Relaxed structures: amorphous Al40Zn39Sn21 oxide

A learned potential made each cell by melting and quenching, and DFT then relaxed it at 0 K.

A cell of the glass, with its volume free (Al16O58Sn9Zn16), relaxed in r2SCAN+rVV10:
99
Lattice="10.4017 0 0 0 10.4017 0 0 0 10.4017" pbc="T T T"
O 10.27 4.779 0.136
Sn 6.307 2.754 0.557
O 1.651 6.784 0.648
Zn 7.047 10.327 0.65
O 0.639 1.74 0.82
O 4.236 1.8 0.895
O 5.165 9.511 0.926
Al 3.692 0.123 1.008
Al 1.666 5.042 0.983
O 9.079 7.377 1.039
Zn 4.441 6.346 1.306
Sn 9.605 3.314 1.419
O 3.343 4.849 1.825
O 6.9 1.414 1.9
O 6.288 6.816 1.91
Zn 0.489 7.57 1.912
Al 7.987 6.405 2.021
O 8.299 4.679 2.305
O 7.5 9.282 2.305
O 5.717 3.548 2.388
O 0.805 4.253 2.39
O 2.655 0.177 2.467
Sn 0.764 0.833 2.584
O 3.905 7.705 2.774
Sn 5.672 8.629 2.768
O 0.073 9.316 2.809
O 9.504 1.919 2.928
Al 5.71 1.779 3.166
Al 4.147 4.143 3.278
Al 8.812 8.923 3.306
O 5.131 0.074 3.478
O 1.389 6.761 3.558
O 8.664 7.151 3.6
O 4.084 2.381 3.785
Zn 7.105 4.136 3.824
Al 1.274 4.994 3.906
Al 2.859 7.548 4.127
O 5.438 5.137 4.265
Sn 3.397 0.577 4.437
Zn 8.505 1.281 4.492
O 2.829 4.502 4.469
O 1.312 0.957 4.558
O 6.769 2.168 4.608
O 5.958 8.232 4.789
O 8.802 9.744 4.843
O 2.645 9.123 4.964
Zn 0.559 9.282 5.091
O 0.191 4.982 5.291
Sn 9.139 6.411 5.391
O 8 4.772 5.551
Sn 5.503 6.49 5.661
O 3.492 6.87 5.679
O 9.59 2.174 5.817
O 0.239 7.533 6.029
Zn 7.165 9.267 6.021
O 4.505 0.939 6.091
Zn 3.437 3.556 6.077
Al 0.628 1.321 6.285
Al 6.121 1.896 6.292
Al 9.014 3.645 6.521
O 7.644 7.306 6.501
O 1.836 2.526 6.559
Zn 1.613 6.113 6.57
O 5.198 3.351 6.761
Zn 3.263 8.608 6.848
O 7.175 0.514 6.95
O 0.728 10.084 6.873
O 7.652 2.912 7.446
O 2.616 4.811 7.571
O 5.581 6.271 7.643
O 10.068 4.389 7.815
Zn 0.305 8.434 7.825
O 4.65 9.295 7.898
Zn 4.123 0.696 8.04
O 2.127 7.566 8.117
Zn 6.189 4.182 8.168
Al 7.34 6.854 8.244
Sn 1.393 3.276 8.35
O 10.375 1.691 8.459
Zn 3.761 5.982 8.554
O 9.307 7.06 8.628
Sn 8.192 1.36 8.651
O 2.983 1.951 8.873
O 7.612 5.267 8.979
Al 9.355 5.327 9.162
O 7.16 8.124 9.424
O 6.297 1.308 9.475
Zn 5.276 8.575 9.548
Zn 0.826 0.363 9.746
O 0.38 8.83 9.797
O 5.09 3.95 9.85
Al 2.197 8.043 9.892
Al 8.965 8.376 9.939
O 8.646 10.209 9.887
O 3.947 7.187 10.012
O 2.213 3.994 10.075
Al 3.628 2.965 10.159
O 2.656 9.772 10.212
O 8.277 2.843 10.347

A cell of the glass, with its volume free (Al16O56Sn8Zn16), relaxed in r2SCAN+rVV10:
96
Lattice="10.309 0 0 0 10.309 0 0 0 10.309" pbc="T T T"
O 4.515 6.243 0.093
O 4.201 1.675 0.224
O 10.132 4.672 0.195
O 7.35 5.53 0.436
Sn 9.821 2.755 0.567
O 1.84 7.652 0.605
Al 7.661 0.754 0.678
O 7.674 2.591 0.726
Zn 0.311 6.408 0.704
Al 5.072 9.263 1.048
O 1.492 2.305 1.097
O 6.37 8.063 1.114
O 5.116 4.146 1.582
O 9.506 7.618 1.594
O 0.743 10.155 1.743
O 5.981 0.39 1.812
Zn 7.07 4.186 1.809
Zn 4.826 2.149 2.022
O 8.384 10.147 1.989
Zn 7.804 7.069 2.084
O 3.751 8.978 2.2
Al 2.397 7.834 2.289
O 9.752 2.324 2.509
Al 9.845 9.115 2.584
Al 1.011 1.39 2.745
O 2.835 6.197 2.744
Sn 4.391 5.125 3.189
Al 7.137 9.78 3.2
O 6.704 6.189 3.406
O 1.066 8.264 3.434
O 2.499 0.563 3.567
O 4.101 3.191 3.597
O 7.201 3.611 3.598
Zn 8.376 2.077 3.78
O 5.758 8.85 3.823
Al 4.111 9.724 3.81
O 8.52 8.623 3.897
O 0.03 0.241 4.191
O 1.408 2.831 4.152
O 7.475 0.559 4.636
O 9.861 5.281 4.55
O 4.7 0.847 4.676
Zn 0.608 6.876 4.71
Sn 7.856 5.041 4.825
Al 6.084 7.402 4.807
Al 1.53 9.709 4.808
O 4.73 6.155 4.899
O 3.078 8.773 4.927
Sn 3.117 2.082 4.952
Al 0.306 3.754 5.122
O 9.109 2.932 5.416
Sn 9.01 9.802 5.541
O 7.515 6.85 5.699
O 1.989 6.078 5.909
O 0.396 8.616 6.009
Zn 5.942 0.574 6.066
O 2.004 0.731 6.136
Sn 3.582 7.311 6.2
O 3.705 3.397 6.434
O 5.365 8.205 6.353
O 7.314 4.353 6.608
O 0.878 3.652 6.846
Zn 5.558 3.605 6.95
Al 8.287 2.71 6.975
O 9.286 0.977 7.144
O 6.746 1.916 7.145
O 7.984 9.111 7.165
Zn 0.781 1.702 7.391
Al 7.837 7.311 7.351
Sn 2.47 4.705 7.468
O 9.441 6.668 7.611
O 4.788 0.317 7.669
Al 0.563 7.801 7.719
Zn 2.96 10.266 7.743
O 3.944 6.072 7.814
O 2.415 8.361 7.754
Zn 5.746 9.012 8.254
O 8.962 3.366 8.521
Zn 9.921 5.055 8.543
Al 8.732 10.207 8.546
O 1.382 6.234 8.642
O 6.704 7.277 8.656
O 10.136 9.048 8.786
O 5.641 3.562 8.914
O 1.788 0.998 8.965
Zn 5.563 1.56 8.953
O 2.699 3.726 9.233
O 7.089 0.06 9.43
Zn 7.389 4.018 9.449
Sn 3.125 7.275 9.412
O 4.351 8.886 9.769
O 9.345 0.958 9.999
Al 2.593 2.147 10.049
Zn 4.364 4.335 10.096
Al 6.203 6.772 10.235
Zn 0.724 10.007 10.203

A cell of the glass, with its volume free (Al16O58Sn9Zn16), relaxed in r2SCAN+rVV10:
99
Lattice="10.4106 0 0 0 10.4106 0 0 0 10.4106" pbc="T T T"
O 5.006 5.96 0.036
O 4.757 3.403 0.051
O 6.551 0.57 0.207
O 9.739 1.124 0.162
O 4.134 8.29 0.285
O 2.72 4.851 0.594
O 1.659 10.271 0.597
Al 0.973 5.606 0.832
O 3.998 0.406 1.025
O 0.024 4.078 1.019
Zn 8.368 7.621 1.173
O 6.53 8.146 1.249
Zn 7.407 1.849 1.35
O 9.884 8.906 1.273
Zn 3.62 6.797 1.451
O 1.733 7.12 1.517
Al 9.757 0.191 1.656
Al 3.834 3.62 1.667
Zn 5.701 9.89 1.668
O 6.953 5.148 1.881
O 9.76 6.401 1.926
Al 2.426 0.739 1.973
O 2.574 2.466 1.959
Al 0.377 7.816 2.35
O 8.169 0.238 2.379
Zn 8.905 4.676 2.384
O 5.186 2.425 2.461
Zn 0.965 3.216 2.503
O 0.582 0.966 2.71
O 7.86 2.909 2.893
O 4.464 4.776 2.903
Zn 6.276 6.847 2.881
O 4.39 7.237 3.299
Sn 6.189 3.857 3.528
O 2.008 4.987 3.488
O 2.878 0.152 3.697
O 7.867 7.859 3.664
O 5.755 10.056 3.709
O 10.107 3.755 3.847
O 0.604 8.707 3.864
Zn 4.607 1.269 3.979
Al 3.486 5.797 4.096
Sn 7.696 9.777 4.117
Zn 8.865 2.426 4.436
O 7.23 5.294 4.429
Zn 3.703 8.723 4.411
Sn 0.832 0.267 4.595
Al 0.767 4.846 4.673
O 9.17 0.479 4.884
O 10.223 6.306 4.877
O 2.518 7.133 5.083
O 5.667 2.594 5.186
Sn 8.281 6.716 5.363
Al 0.771 7.802 5.534
O 4.163 5.008 5.639
O 0.67 1.904 5.876
O 6.45 7.386 6.033
O 9.323 8.431 5.965
O 1.467 9.548 6.135
O 4.31 9.397 6.226
O 3.223 1.91 6.345
O 8.29 2.767 6.26
O 1.397 4.403 6.27
O 7.14 9.979 6.52
Zn 6.89 1.544 6.596
Zn 2.785 5.957 6.702
Sn 4.642 3.432 6.827
Al 5.821 8.787 6.887
Al 9.705 2.128 6.993
Sn 2.927 0.064 7.211
Al 1.776 2.81 7.243
O 0.878 6.995 7.168
Al 8.787 9.528 7.21
O 8.516 5.922 7.268
Zn 10.34 5.164 7.438
Zn 6.486 6.252 7.645
O 9.398 0.642 7.804
O 5.626 2.023 7.945
O 0.05 3.275 8.143
O 3.104 3.662 8.223
O 1.609 1.171 8.307
O 5.53 4.74 8.278
O 5.929 8.126 8.484
O 3.106 6.341 8.572
Al 1.615 7.222 8.725
O 9.376 8.827 8.759
O 4.03 0.036 8.893
Zn 9.12 6.941 8.93
O 1.917 8.952 8.918
Sn 0.318 10.314 9.313
Al 3.759 4.908 9.441
O 0.446 6.23 9.623
Sn 5.061 1.496 9.804
O 7.506 6.489 9.875
Zn 9.728 3.03 9.974
Al 5.703 7.621 10.142
O 7.773 3.17 10.22
Al 3.138 9.606 10.231
Sn 6.602 4.719 10.323

A cell of the glass, with its volume free (Al18O59Sn8Zn16), relaxed in r2SCAN+rVV10:
101
Lattice="10.5182 0 0 0 10.5182 0 0 0 10.5182" pbc="T T T"
O 1.162 2.53 0.075
Al 7.164 10.121 0.084
Al 5.221 1.352 0.239
O 5.075 5.55 0.163
O 2.948 8.38 0.262
Al 0.838 4.274 0.369
O 7.216 1.352 0.666
O 2.161 5.438 0.747
O 8.13 6.475 0.828
Zn 6.205 6.964 0.809
Al 1.738 7.172 0.857
Al 3.651 9.851 0.918
O 5.412 10.102 0.89
O 0.276 0.043 0.979
Al 8.312 4.711 1.002
Sn 3.902 4.265 1.257
O 8.1 9.219 1.298
O 5.174 2.658 1.445
O 10.011 4.5 1.377
Sn 1.386 1.368 1.988
Al 6.769 2.296 2.246
O 2.506 3.021 2.206
O 7.507 3.863 2.265
Zn 9.565 9.783 2.357
O 2.816 10.392 2.381
O 1.408 7.689 2.482
O 6.101 7.466 2.687
Zn 6.499 9.42 2.76
O 10.207 2.131 2.857
O 3.856 4.95 3.12
O 6.489 0.8 3.167
Zn 10.012 4.033 3.362
Zn 10.292 7.211 3.412
O 0.47 10.184 3.641
O 8.676 8.368 3.699
O 9.176 5.704 3.765
Al 2.612 3.65 3.899
Sn 7.458 6.6 3.936
Sn 2.128 9.062 3.871
Zn 4.407 6.59 4.054
O 4.076 8.544 4.11
O 1.257 4.75 4.163
O 1.824 1.946 4.501
Sn 10.342 1.288 4.7
O 6.878 2.797 4.736
O 8.549 0.336 4.805
Al 6.792 0.925 4.936
O 5.978 5.739 4.917
O 0.919 7.732 4.984
O 3.744 3.177 5.162
Zn 5.402 3.987 5.221
O 6.499 9.506 5.18
Al 1.472 6.057 5.272
Al 8.282 9.064 5.335
O 9.596 3.015 5.533
Al 4.697 9.534 5.527
O 2.835 10.208 5.521
Al 3.242 1.532 5.65
O 5.053 0.866 5.713
O 3.141 6.412 5.663
O 7.854 7.306 5.831
Al 7.93 3.102 6.111
O 0.248 0.886 6.59
O 9.355 9.166 6.738
O 7.28 1.518 6.846
O 0.666 5.791 6.811
O 8.083 4.586 7.031
Zn 1.487 10.038 6.993
Zn 10.339 7.575 7.094
O 4.454 8.567 7.056
Zn 0.037 2.732 7.244
Al 7.549 6.244 7.16
Al 3.168 7.323 7.159
Al 5.442 1.695 7.418
O 5.487 3.509 7.408
Zn 8.885 0.338 7.546
O 3.593 1.438 7.492
O 1.736 8.239 7.72
O 1.758 3.332 7.766
O 5.993 6.324 7.979
Al 1.586 5.043 8.09
O 3.17 5.893 8.292
O 8.784 6.844 8.395
Zn 5.705 8.23 8.367
O 9.314 2.081 8.651
Zn 9.113 4.783 8.731
Sn 4.908 4.841 8.762
O 1.32 0.308 8.876
O 5.883 1.221 9.095
Sn 2.505 1.954 9.094
O 0.385 4.967 9.346
O 8.636 9.972 9.437
Zn 7.574 2.356 9.473
Zn 1.492 9.067 9.56
O 3.766 3.472 9.802
Zn 10.161 0.899 9.925
O 7.725 4.195 9.928
O 6.659 8.41 9.913
Sn 8.81 7.945 10.131
O 0.299 7.746 10.414
O 3.489 0.852 10.507

A cell of the glass, with its volume free (Al16O58Sn9Zn16), relaxed in r2SCAN+rVV10:
99
Lattice="10.5586 0 0 0 10.5586 0 0 0 10.5586" pbc="T T T"
O 7.186 1.285 0.051
Zn 2.898 8.634 0.123
O 0.477 4.847 0.172
O 10.255 8.461 0.275
O 7.149 9.117 0.574
Al 2.193 5.134 0.679
Zn 9.127 1.306 0.846
O 5.076 3.278 0.844
O 2.158 6.917 0.752
Al 1.502 1.205 0.912
O 8.365 4.441 1.336
O 2.483 10.382 1.334
O 6.2 6.226 1.403
O 5.353 0.375 1.698
Zn 10.216 3.789 1.723
O 8.657 7.265 1.66
Sn 6.35 2.158 1.816
O 4.232 8.533 1.924
O 0.364 1.973 2.026
Al 7.769 5.856 2.137
O 2.441 4.5 2.338
Zn 4.427 4.449 2.392
Al 5.526 7.49 2.438
Zn 7.467 9.945 2.437
Al 3.9 10.198 2.377
Sn 10.129 8.263 2.46
O 9.503 10.09 2.501
O 7.946 1.401 2.641
Zn 2.782 7.251 2.63
O 0.963 7.15 3.2
O 4.516 6.234 3.28
O 5.55 3.21 3.435
O 6.707 8.4 3.414
O 10.39 4.402 3.545
Zn 10.187 1.055 3.571
Al 1.588 4.3 3.9
O 7.859 5.839 3.902
O 3.744 0.227 3.993
O 3.198 8.147 4.424
O 9.569 7.891 4.488
O 2.093 2.843 4.73
Al 9.032 4.713 4.686
Zn 3.839 1.979 4.842
O 0.955 10.544 4.809
O 2.094 5.682 4.928
Al 0.582 6.832 4.973
Al 6.024 3.549 5.138
O 9.905 2.061 5.191
Sn 4.004 6.486 5.246
Sn 7.567 7.688 5.16
O 7.757 3.689 5.366
Sn 2.72 9.761 5.443
O 5.021 4.84 5.768
O 10.205 5.484 5.786
Zn 10.134 9.473 5.787
O 5.493 2.054 5.896
O 5.583 7.729 5.881
O 8.161 9.532 5.991
Zn 8.274 2.029 6.136
Sn 1.043 1.776 6.216
O 1.069 8.083 6.172
O 2.888 0.993 6.519
O 7.979 6.706 6.785
O 3.336 9.006 7.187
O 3.493 6.576 7.288
O 0.144 0.194 7.363
Al 0.066 4.955 7.416
O 0.817 3.309 7.539
Zn 4.57 1.558 7.559
Al 2.017 7.596 7.606
Al 7.838 10.05 7.629
O 7.901 1.232 7.743
Zn 4.491 4.948 7.737
Sn 5.027 8.093 7.851
Al 7.645 5.836 8.24
O 0.972 6.234 8.199
O 6.215 9.717 8.167
O 4.098 3.271 8.289
O 9.133 4.702 8.256
O 5.867 6.356 8.523
O 8.772 9.18 8.891
Zn 7.564 2.494 9.1
O 1.651 8.576 9.078
Sn 0.105 9.782 9.105
Zn 0.62 2.926 9.441
O 7.035 4.334 9.393
O 4.572 1.168 9.521
O 8.435 6.481 9.775
O 4.575 8.664 9.779
Al 3.913 2.918 9.997
Zn 0.517 6.8 10.021
O 9.359 2.875 10.136
Al 8.777 4.607 10.097
Sn 5.78 10.29 10.187
O 0.227 0.691 10.348
O 3.621 4.821 10.291
Zn 5.546 5.353 10.313
O 2.249 2.485 10.524
Al 8.465 8.082 10.507

A cell of the glass, with its volume free (Al16O58Sn9Zn16), relaxed in r2SCAN+rVV10:
99
Lattice="10.4855 0 0 0 10.4855 0 0 0 10.4855" pbc="T T T"
O 4.249 2.904 0.029
Al 10.243 3.542 0.005
O 6.553 9.143 0.015
O 1.534 0.28 0.057
O 8.252 3.3 0.207
O 3.832 9.16 0.159
Al 5.536 10.465 0.626
O 7.682 6.488 0.735
Zn 3.844 7.384 0.742
Zn 10.261 10.429 0.742
O 6.526 1.473 0.804
Al 8.282 1.572 0.778
O 9.879 5.121 0.865
O 1.031 7.075 0.94
O 9.262 8.67 0.914
O 10.192 2.12 1.068
O 5.916 4.319 1.347
Al 1.458 5.38 1.372
O 3.284 5.629 1.444
O 4.338 0.885 1.632
Al 5.193 2.522 1.571
Sn 7.859 4.723 1.594
Zn 7.324 8.245 1.616
Sn 2.647 10.386 1.646
O 5.285 7.156 2.19
Al 4.857 5.39 2.365
Zn 0.125 8.026 2.421
O 8.51 0.914 2.497
O 6.219 9.682 2.567
O 0.726 9.84 2.587
O 3.284 8.979 2.864
O 2.051 1.464 2.998
Zn 9.711 2.45 2.976
O 4.159 3.605 2.957
O 1.102 4.609 2.972
Al 4.926 8.579 3.205
O 6.147 2.147 3.298
O 8.595 4.005 3.251
Al 7.019 0.605 3.403
O 9.315 7.046 3.401
O 6.009 5.204 3.768
Sn 2.355 3.277 3.87
Zn 9.83 5.298 4.064
Al 5.585 3.542 4.168
Sn 0.928 0.397 4.323
O 0.296 2.396 4.682
O 5.318 8.219 4.853
Zn 9.372 8.093 5.021
O 7.177 0.161 5.102
Zn 6.38 6.531 5.057
O 3.034 4.675 5.191
O 9.853 10.026 5.25
O 3.029 2.166 5.494
O 0.705 7.471 5.609
O 2.196 10.062 5.618
O 5.672 3.383 5.873
Zn 1.763 5.913 5.86
O 9.571 4.969 5.977
O 7.762 7.653 6.026
Sn 6.277 9.203 6.309
Zn 6.496 1.665 6.404
O 5.014 0.308 6.532
Al 3.316 0.702 6.544
O 5.477 6.02 6.648
Sn 10.214 3.205 6.691
Al 3.151 3.526 6.729
O 8.483 2.086 6.835
Sn 1.504 8.629 7.03
Sn 9.35 0.249 7.089
O 1.496 4.131 7.074
O 0.545 1.402 7.302
Al 5.829 4.417 7.349
Zn 8.71 6.343 7.362
O 2.622 6.991 7.462
O 7.568 10.019 7.73
Al 4.336 6.652 7.799
O 3.291 2.016 7.922
O 4.045 4.54 7.943
O 5.105 8.354 7.868
O 10.419 9.314 8.024
O 2.794 9.93 7.991
O 6.116 2.784 8.242
O 7.305 5.117 8.214
O 10.407 6.489 8.562
O 9.927 3.543 8.736
Zn 1.155 5.097 8.677
Zn 1.679 1.017 8.836
Zn 7.924 3.305 8.756
Al 4.238 9.48 8.927
Al 4.716 2.105 9.047
O 8.198 7.713 9.003
O 5.047 0.447 9.389
Al 7.883 9.432 9.413
Zn 6.623 6.583 9.489
O 4.673 6.417 9.586
O 8.758 0.425 9.945
Zn 3.772 4.662 10.067
Sn 9.669 6.99 10.338
O 1.533 4.277 10.399
